Relaxed crystal structures

NbMn3Ni12 (P4/mmm), relaxed in r2SCAN:
{"group": "P4/mmm", "cell": {"a": 3.582, "c": 14.242}, "sites": [["Nb", "1a", 0, 0, 0], ["Mn", "1b", 0, 0, 0.5], ["Mn", "2g", 0, 0, 0.2556], ["Ni", "1c", 0.5, 0.5, 0], ["Ni", "1d", 0.5, 0.5, 0.5], ["Ni", "2h", 0.5, 0.5, 0.2514], ["Ni", "4i", 0, 0.5, 0.128], ["Ni", "4i", 0, 0.5, 0.3768]]}
